Relaxed structures: amorphous Ge23In11Te39Se27

A learned potential made each cell by melting and quenching, and DFT then relaxed it at 0 K.

A cell of the glass, with its volume free (Ge22In10Se26Te37), relaxed in r2SCAN+rVV10:
95
Lattice="14.4322 0 0 0 14.4322 0 0 0 14.4322" pbc="T T T"
Ge 10.561 5.493 0.195
Te 3.159 7.935 0.193
Ge 8.967 1.456 0.408
Te 1.249 4.552 0.397
Se 6.876 13.833 0.361
In 13.958 2.267 0.59
In 6.771 5.42 0.572
Ge 3.471 3.284 0.771
Te 11.655 9.676 1.044
Te 0.375 8.402 1.07
Se 3.082 0.948 1.322
Te 9.452 11.386 1.252
Te 11.282 3.044 1.408
Te 10.766 13.973 1.454
In 0.589 11.111 2.124
Se 8.569 6.381 2.258
Te 4.709 4.847 2.405
Te 7.503 1.797 2.7
Te 3.191 12.269 2.839
Te 5.489 8.558 2.939
Se 13.333 5.663 2.981
Te 14.336 1.312 3.271
Ge 0.979 4.04 3.584
Ge 0.195 7.738 3.609
In 8.272 4.253 3.676
Te 9.983 0.162 4.048
Ge 9.611 11.138 4.124
Te 3.397 9.803 4.264
In 2.306 0.083 4.478
Te 13.76 10.085 4.495
Se 7.258 11.633 4.591
Te 9.987 8.632 4.742
Te 2.271 6.708 4.96
In 7.285 7.948 4.974
Te 4.176 2.048 5.192
Te 11.665 12.645 5.208
In 12.353 5.147 5.354
Se 10.212 3.697 5.58
Se 6.869 5.245 5.779
Te 0.119 3.565 6.252
Se 12.932 7.282 6.7
Ge 7.231 12.629 6.747
Te 13.499 0.013 6.837
Se 7.615 0.551 6.827
Te 1.475 13.153 6.799
Ge 0.541 6.086 6.937
Ge 5.23 0.688 7.134
Ge 8.83 4.925 7.155
Te 5.887 9.191 7.229
Se 4.87 12.739 7.221
Se 1.828 9.263 7.467
Se 4.034 5.842 7.951
Te 9.608 7.254 8.037
Se 8.678 11.318 8.123
Ge 3.729 8.208 8.348
Te 12.4 10.947 8.528
Se 10.501 14.376 8.486
Se 8.479 3.317 8.913
Te 2.192 2.404 9.168
Se 12.587 3.27 9.218
Se 0.591 6.15 9.331
Ge 7.536 8.629 9.346
Ge 10.523 2.094 9.45
In 0.515 10.38 9.455
Ge 12.776 13.569 9.465
Te 4.796 1.649 9.554
Ge 2.584 4.914 9.607
Te 6.732 5.925 10.008
Ge 11.26 6.237 10.199
In 9.049 12.587 10.445
Se 3.993 9.012 10.57
Te 1.689 12.666 10.553
Te 10.848 9.101 10.717
Se 7.556 0.303 10.964
Ge 8.987 5.936 11.493
Ge 4.882 7.004 11.489
Ge 12.626 3.06 11.646
Se 10.453 2.06 11.826
Se 3.161 5.419 11.877
Te 0.253 9.119 12.048
Se 7.314 11.08 11.951
Te 11.28 13.008 12.185
Te 14.317 1.281 12.435
Ge 6.563 13.196 12.421
Se 4.191 13.583 12.534
Te 12.69 5.438 12.701
Ge 1.46 11.351 12.8
Te 9.138 8.112 12.873
In 12.288 10.511 12.85
Se 8.581 4.346 13.323
Se 4.992 2.832 13.368
Te 5.95 7.842 13.701
Te 3.725 10.598 13.863
Ge 4.877 0.621 14.259
Se 0.053 12.51 14.37

A cell of the glass, with its volume free (Ge23In12Se27Te39), relaxed in r2SCAN+rVV10:
101
Lattice="14.8061 0 0 0 14.8061 0 0 0 14.8061" pbc="T T T"
Te 10.635 8.725 0.042
Te 6.295 8.204 0.338
Ge 13.264 8.512 0.382
Te 2.669 6.903 0.525
Se 7.567 0.605 0.671
Se 9.359 4.694 0.712
Ge 0.698 5.039 0.723
Se 12.268 2.609 0.857
Se 5.359 3.721 1.066
Se 1.445 10.602 1.239
In 12.405 13.277 1.292
In 7.15 5.763 1.424
Ge 12.818 5.925 2.095
Te 7.826 9.682 2.198
Se 4.623 13.146 2.236
Ge 6.341 1.855 2.261
Ge 3.203 4.435 2.307
Se 14.462 7.656 2.346
Te 2.306 1.572 2.364
Se 12.535 10.953 2.449
Ge 13.363 3.577 2.759
Ge 14.78 11.061 3.062
Se 12.321 0.246 3.268
Ge 4.554 0.442 3.316
Te 10.713 7.027 3.257
Se 0.73 13.235 3.617
In 9.742 0.406 3.744
Te 8.219 2.781 3.868
Te 3.915 9.298 3.979
Ge 0.548 2.641 4.071
Ge 6.434 8.649 4.115
Te 6.975 6.08 4.28
Te 8.271 12.947 4.272
Se 11.924 3.407 4.744
Te 1.176 5.076 4.837
Te 4.14 5.161 4.76
Se 0.287 9.554 4.872
Ge 13.78 14.026 4.992
Ge 11.412 5.661 5.341
Te 4.504 0.682 5.884
Te 9.858 9.924 6.182
Te 14.764 1.249 6.262
In 7.131 1.597 6.31
Ge 7.326 9.353 6.292
Te 3.478 8.178 6.418
Se 13.133 6.838 6.519
Te 9.242 14.443 6.519
Te 5.95 11.632 6.733
Te 12.742 12.422 6.732
Ge 0.09 10.932 6.796
Se 9.586 5.479 6.858
Te 2.073 12.517 7.263
Ge 3.699 10.519 7.614
Te 0.916 4.034 7.688
Te 6.908 3.732 8.131
Se 6.83 7.992 8.137
Ge 13.387 5.245 8.299
Se 14.684 9.214 8.391
Se 10.621 2.127 8.494
Ge 10.974 4.466 8.542
Te 10.67 9.017 8.696
Te 4.393 2.899 8.932
Te 7.499 11.905 9.158
Ge 8.228 9.375 9.494
Se 3.824 9.915 9.939
Te 0.958 2.142 9.966
Se 7.405 0.182 10.076
Se 3.712 14.068 10.128
In 8.818 2.443 10.414
In 1.129 10.285 10.404
Te 14.023 6.444 10.536
Te 10.217 12.818 10.605
Se 0.025 12.62 10.828
Te 10.36 5.33 11.035
Te 3.496 6.282 10.961
In 5.26 1.312 11.104
Te 13.033 2.102 11.196
In 1.246 4.618 11.313
In 4.804 12.011 11.29
Te 7.726 6.224 11.411
Se 7.834 8.793 11.717
Se 6.917 3.354 12.124
Ge 2.261 14.35 12.214
Te 11.534 9.282 12.316
Ge 8.505 14.121 12.263
Te 10.495 1.406 12.619
Te 1.389 8.64 12.618
Ge 11.435 11.9 12.712
Se 6.748 12.163 13.032
Ge 13.902 12.233 12.962
Se 3.027 12.198 13.311
Se 4.114 1.042 13.478
Te 4.457 5.817 13.476
Se 1.461 3.452 13.75
In 14.017 2.029 13.781
In 8.51 2.738 14.135
Te 13.168 5.976 14.24
Ge -0.001 10.163 14.156
In 5.064 13.615 14.489
Te 10.042 12.701 14.746
Te 14.692 14.128 14.656

A cell of the glass, with its volume free (Ge23In10Se27Te39), relaxed in r2SCAN+rVV10:
99
Lattice="14.6596 0 0 0 14.6596 0 0 0 14.6596" pbc="T T T"
Te 2.738 0.628 0.045
Te 10.519 3.028 0
Ge 12.155 1.008 0.172
Se 3.118 11.107 0.154
Se 14.177 12.597 0.525
Te 6.294 2.406 0.581
Te 1.787 6.753 0.638
Te 10.513 13.638 0.569
Ge 0.921 10.567 0.737
In 3.984 4.502 0.78
Ge 7.821 6.29 0.794
In 3.993 8.541 0.816
Se 7.968 10.275 1.441
Te 12.249 6.556 1.538
Te 14.26 1.622 1.679
In 8.688 2.254 2.051
Te 5.329 0.013 2.151
Ge 12.26 12.453 2.154
Te 5.666 6.375 2.255
Se 11.872 10.096 2.253
Ge 9.761 6.251 2.392
Se 2.636 3.18 2.569
Te 4.854 10.598 2.949
In 1.275 5.326 3.02
Se 0.715 9.818 3.002
Ge 9.65 9.947 3.175
Ge 7.425 13.14 3.254
Ge 11.912 2.963 3.364
Se 9.164 0.267 3.752
Te 13.203 5.355 3.898
Te 9.379 4.242 4.011
Ge 2.498 10.95 4.118
Se 12.949 13.501 4.098
Se 9.442 7.815 4.172
Te 2.071 13.615 4.282
Ge 4.367 0.637 4.564
Te 6.007 8.896 4.89
Se 9.117 11.383 4.971
Te 2.85 6.492 5.085
Se 0.97 2.514 5.331
Te 6.047 13.504 5.653
Te 5.434 3.202 5.782
Te 11.633 2.066 5.942
In 11.504 12.138 5.852
Ge 7.962 0.864 6.052
Se 12.706 9.8 6.105
Te 0.716 7.865 6.225
Te 6.52 5.713 6.399
Ge 2.348 9.877 6.368
In 2.833 3.951 6.494
Ge 13.985 1.984 6.912
Ge 1.669 13.714 6.931
Te 4.776 9.663 7.209
Se 12.228 6.454 7.588
Se 3.351 0.535 7.656
Se 14.218 14.407 7.703
Te 8.635 13.473 7.778
Ge 11.706 8.774 7.934
Se 11.168 13.478 8.029
Te 1.363 11.438 8.162
Ge 9.509 6.081 8.427
Se 9.382 9 8.354
Te 9.428 3.052 8.491
Se 13.673 3.483 8.737
Se 2.804 4.939 8.879
Te 6.592 6.075 9.207
In 4.185 13.753 9.608
Se 5.963 11.812 9.764
Te 7.087 3.478 9.949
Ge 1.047 3.838 9.932
Se 12.747 9.146 10.133
In 12.73 6.41 10.173
Te 11.146 1.918 10.616
Se 1.616 1.724 10.854
Se 10.207 6.062 10.91
Te 3.353 8.701 10.989
In 10.143 8.748 10.964
Se 5.357 0.875 11.18
In 7.515 13.5 11.188
Te 12.856 12.889 11.322
Te 2.493 12.773 11.62
Te 0.274 5.608 11.701
Se 9.514 11.17 11.816
Ge 4.61 10.974 11.908
Te 9.18 0.878 12.233
Te 7.232 9.262 12.275
Te 13.48 0.654 12.536
Se 3.727 4.104 12.846
Te 4.958 7.455 12.846
Ge 4.34 14.237 12.938
Ge 2.015 2.51 13.083
Ge 12.889 11.328 13.415
Te 14.467 9.204 13.516
Te 7.586 4.591 13.592
Se 10.665 8.243 13.839
Te 6.37 12.92 13.855
Te 14.442 3.514 14.2
Ge 10.519 10.871 14.19
Ge 8.378 8.468 14.5

A cell of the glass, with its volume free (Ge23In12Se27Te39), relaxed in r2SCAN+rVV10:
101
Lattice="14.7649 0 0 0 14.7649 0 0 0 14.7649" pbc="T T T"
In 4.996 2.111 0.113
Se 7.065 12.572 0.207
Ge 11.575 1.571 0.578
Se 3.967 14.438 0.815
Ge 5.12 5.672 0.946
Te 1.8 9.976 0.979
Se 7.392 1.083 1.399
Ge 1.288 3.972 1.396
Ge 0.301 12.082 1.356
Ge 8.05 3.395 1.634
Se 6.148 7.605 1.806
Te 10.575 3.67 1.861
Se 1.007 1.696 1.958
Te 14.051 5.395 2.241
Se 12.875 11.481 2.166
Te 3.813 3.861 2.371
Se 9.835 7.247 2.623
Ge 13.213 8.986 2.642
Te 5.512 11.252 2.6
Te 12.702 0.528 2.719
Se 9.478 12.382 2.763
Se 1.248 13.275 3.144
Ge 7.654 6.823 3.498
Ge 2.071 9.447 3.497
Te 2.643 6.931 3.608
Ge 7.047 0.314 3.708
Te 7.048 4.271 3.831
Ge 7.363 12.655 3.81
Ge 10.613 14.212 3.868
Te 11.138 8.618 4.4
Te 4.724 0.805 4.706
In 14.061 12.374 4.683
Se 9.03 1.041 4.855
Te 3.981 10.696 4.913
Te 14.646 9.546 4.956
Te 1.46 2.481 5.459
In 4.608 7.672 5.454
Se 7.227 7.981 5.484
Se 11.689 13.08 5.669
Te 10.198 5.12 5.835
Se 4.923 4.995 6.182
Te 14.104 5.722 6.219
Te 7.66 11.974 6.328
Ge 6.291 1.862 6.676
Se 12.352 1.85 6.801
Ge 2.865 4.062 7.047
Te 0.728 13.309 7.048
Ge 14.286 3.232 7.069
Te 2.483 8.115 7.438
Se 12.321 10.176 7.485
In 12.386 7.511 7.732
Se 9.907 6.73 7.843
In 10.572 3.572 8.048
Te 6.855 14.057 7.987
In 13.115 14.317 8.013
Ge 1.431 5.767 8.351
Te 4.379 2.447 8.586
Ge 5.843 4.856 8.609
Te 4.322 13.223 8.697
Te 6.091 9.129 9.249
Te 8.178 2.852 9.31
Te 1.314 11.253 9.308
Se 11.347 12.89 9.311
Ge 13.664 10.117 9.44
Te 0.319 3.289 9.589
Te 9.943 0.425 9.723
Ge 3.634 8.117 9.81
Se 13.814 7.813 9.916
Se 11.81 4.514 10.243
Te 3.695 5.576 10.256
Te 14.198 0.77 10.512
Te 9.974 8.802 10.552
In 5.504 11.652 10.672
Ge 7.578 8.141 11.254
Se 8.05 12.139 11.32
In 9.46 4.759 11.41
Se 7.118 5.865 11.446
Te 2.108 9.387 11.417
Te 12.525 11.43 11.446
In 11.836 2.116 11.519
In 8.817 0.115 12.347
Te 6.065 0.75 12.343
Te 0.065 5.878 12.435
Se 3.892 11.835 12.705
Te 2.884 2.546 12.781
Se 9.623 2.691 13.011
Ge 11.051 8.488 12.959
Se 6.59 9.022 13.225
Te 13.469 9.318 13.273
Ge 7.923 10.977 13.4
Se 10.55 6.269 13.76
Te 0.086 13.185 13.768
Ge 5.185 13.468 13.76
Se 13.267 2.569 13.916
Ge 1.794 4.683 13.863
Te 3.505 6.659 13.975
Te 10.76 14.12 14.218
In 12.93 5.22 14.402
In 1.635 0.575 14.466
Se 6.769 4.282 14.504
Te 10.17 10.418 14.498

A cell of the glass, with its volume free (Ge23In10Se27Te39), relaxed in r2SCAN+rVV10:
99
Lattice="14.6229 0 0 0 14.6229 0 0 0 14.6229" pbc="T T T"
Te 12.83 0.685 0.283
Te 9.968 3.736 0.343
Se 12.075 7.55 0.362
Se 8.5 7.562 0.519
Se 4.399 8.341 0.759
Ge 8.883 9.873 0.933
Se 13.018 11.468 0.852
Se 6.674 0.979 1.055
Se 9.822 13.309 1.22
Se 6.794 11.147 1.391
Te 6.277 4.614 1.522
Ge 1.063 3.288 1.644
In 9.307 1.283 1.671
Se 2.376 5.819 1.737
Se 13.443 4.142 1.88
Ge 4.343 0.102 2.223
Te 1.529 13.159 2.303
Ge 11.642 8.039 2.639
Te 14.449 0.767 2.778
In 7.913 6.546 2.914
Se 10.158 9.962 2.927
Ge 4.136 4.881 3.012
Se 3.205 10.077 3.045
In 1.603 7.943 3.156
Se 10.474 6.095 3.535
Te 3.363 2.441 3.715
Se 10.803 1.392 3.813
Te 13.716 8.87 4.003
Ge 7.646 14.414 4.141
Te 6.229 8.098 4.539
Te 5.172 13.494 4.461
Ge 9.675 3.327 4.873
Se 0.045 5.04 5.142
Ge 4.633 6.122 5.076
Te 1.972 11.007 5.075
Ge 13.827 2.72 5.248
Se 12.62 12.79 5.35
Te 8.945 12.341 5.45
In 5.201 2.307 5.879
Ge 12.523 5.947 5.928
Ge 9.107 8.302 5.943
Te 2.359 7.146 6.006
Ge 10.747 14.38 6.245
Te 7.971 1.579 6.275
Te 1.849 14.168 6.263
Se 11.445 8.904 6.485
Se 5.58 4.779 6.73
Te 11.619 3.449 6.799
Te 3.515 9.559 6.885
Ge 14.195 13.275 7.115
Te 0.948 1.994 7.271
In 11.594 11.245 7.464
Te 7.13 12.193 7.608
Te 8.873 6.184 7.7
Se 14.306 11.043 8.038
Te 7.602 9.468 8.067
Te 4.826 0.815 8.335
Te 13.109 7.149 8.604
Te 13.196 0.41 8.722
Te 10.835 13.386 9.088
Se 5.093 7.208 9.193
Te 6.796 2.509 9.322
Te 1.694 4.654 9.26
Ge 10.548 7.217 9.375
Se 4.519 11.815 9.589
Te 9.762 9.668 9.948
Ge 10.55 3.875 10.289
Te 1.751 8.916 10.342
Ge 14.028 5.344 10.378
Ge 3.766 5.676 10.436
In 4.585 9.379 10.602
Se 12.953 3.25 10.667
In 14.517 11.12 10.703
Te 3.399 0.689 11.191
Se 10.582 6.094 11.449
Te 5.24 3.604 11.464
Ge 4.903 13.122 11.572
Te 12.517 9.45 11.679
Se 0.257 13.364 11.745
Te 7.464 13.448 11.825
Te 7.353 5.436 11.875
Te 11.012 0.467 12.341
Se 6.5 9.365 12.432
Te 9.273 2.662 12.463
Ge 1.437 7.629 12.565
Se 14.259 6.099 12.656
Se 3.452 6.344 12.718
Te 1.164 3.201 13.451
Se 9.774 10.537 13.532
Te 3.704 12.138 13.724
Ge 11.227 12.535 13.901
Te 2.629 0.895 13.966
In 6.136 6.884 13.995
Ge 12.951 3.379 14.242
Ge 13.235 9.478 14.2
Ge 5.323 10.203 14.313
In 0.273 13.313 14.329
Te 1.17 9.188 14.605
In 7.513 13.371 14.591

A cell of the glass, with its volume free (Ge23In12Se27Te39), relaxed in r2SCAN+rVV10:
101
Lattice="14.8064 0 0 0 14.8064 0 0 0 14.8064" pbc="T T T"
Se 6.533 12.529 0.538
Te 6.839 8.269 0.646
Se 13.443 10.931 0.714
Se 3.387 14.702 0.652
Ge 9.091 6.941 0.767
In 5.872 0.492 0.947
Te 10.413 14.303 0.958
Se 12.452 4.87 1.383
Te 1.528 4.017 1.47
Se 5.227 3.384 1.572
Te 8.517 10.467 1.677
Se 8.796 4.836 1.833
Te 3.721 9.855 1.826
Ge 2.997 7.162 1.893
Se 0.386 7.788 1.93
Te 10.51 8.5 2.381
Ge 14.404 5.523 2.472
Te 7.622 1.187 2.958
Te 10.384 12.553 3.113
Te 1.614 1.942 3.248
In 13.194 11.503 3.214
Ge 10.785 5.415 3.316
In 6.296 5.11 3.364
Te 6.388 7.958 3.556
Te 0.279 13.411 3.964
Ge 4.02 2.574 4.44
Ge 0.118 8.153 4.439
Te 13.465 2.644 4.497
Te 4.118 13.461 4.521
Te 10.659 2.948 4.613
In 8.033 13.848 4.562
Te 3.561 5.205 4.767
Te 2.581 9.466 4.895
Se 13.078 9.568 4.907
Te 14.261 5.426 5.09
Te 6.642 11.557 5.269
Ge 1.986 12.07 5.38
Te 7.222 3.651 5.649
Se 9.908 6.763 5.634
Se 9.108 10.633 5.908
Se 5.891 8.044 6.37
Ge 11.325 0.281 6.619
Ge 9.736 4.579 6.766
In 5.549 5.482 6.938
Te 5.177 14.443 6.881
Te 3.176 1.627 7.011
Se 8.885 14.368 6.985
In 8.424 8.301 7.096
Te 14.469 1.407 7.257
Te 2.038 8.076 7.397
Te 12.194 12.554 7.667
Te 1.603 12.337 7.912
Ge 9.448 12.12 8.002
Te 12.418 5.506 8.395
Se 10.796 1.69 8.583
Ge 12.814 2.949 8.563
Te 3.423 4.186 8.558
Ge 2.869 10.191 8.711
Se 5.236 10.418 8.753
Se 13.663 9.414 8.891
Te 7.833 5.393 9.112
Se 6.404 1.509 9.391
Te 8.866 7.952 9.854
Te 0.261 0.506 10.003
Ge 0.465 7.893 9.963
In 12.854 13.582 10.179
Te 4.023 6.737 10.314
Ge 5.015 3.144 10.392
Ge 13.39 2.702 10.915
Te 11.139 4.603 10.883
Se 1.876 9.908 10.874
Te 10.437 10.534 10.94
Ge 5.557 11.414 10.899
Se 7.562 12.641 10.876
Ge 6.051 5.285 10.971
Ge 12.946 9.9 11.067
In 6.107 0.001 11.485
Se 3.945 13.176 11.472
Se 10.945 14.37 11.875
Se 13.915 11.916 11.998
Te 0.224 4.193 12.246
Te 3.78 2.244 12.49
Te 13.881 7.94 12.459
In 3.558 8.625 12.591
Se 5.883 9.806 12.586
Ge 12.2 1.473 12.692
Se 6.902 5.36 13.128
Ge 12.198 5.38 13.339
Se 10.061 6.953 13.456
Se 10.189 10.611 13.548
Se 7.401 0.888 13.576
Te 10.458 3.163 13.589
Ge 8.397 13.32 13.795
Ge 1.169 2.291 13.949
In 12.049 12.645 13.954
In 4.662 4.504 14.113
In 4.146 12.63 14.109
Se 2.897 6.583 14.205
Te 13.964 0.475 14.32
Te 2.201 10.609 14.434
Ge 11.902 8.883 14.661
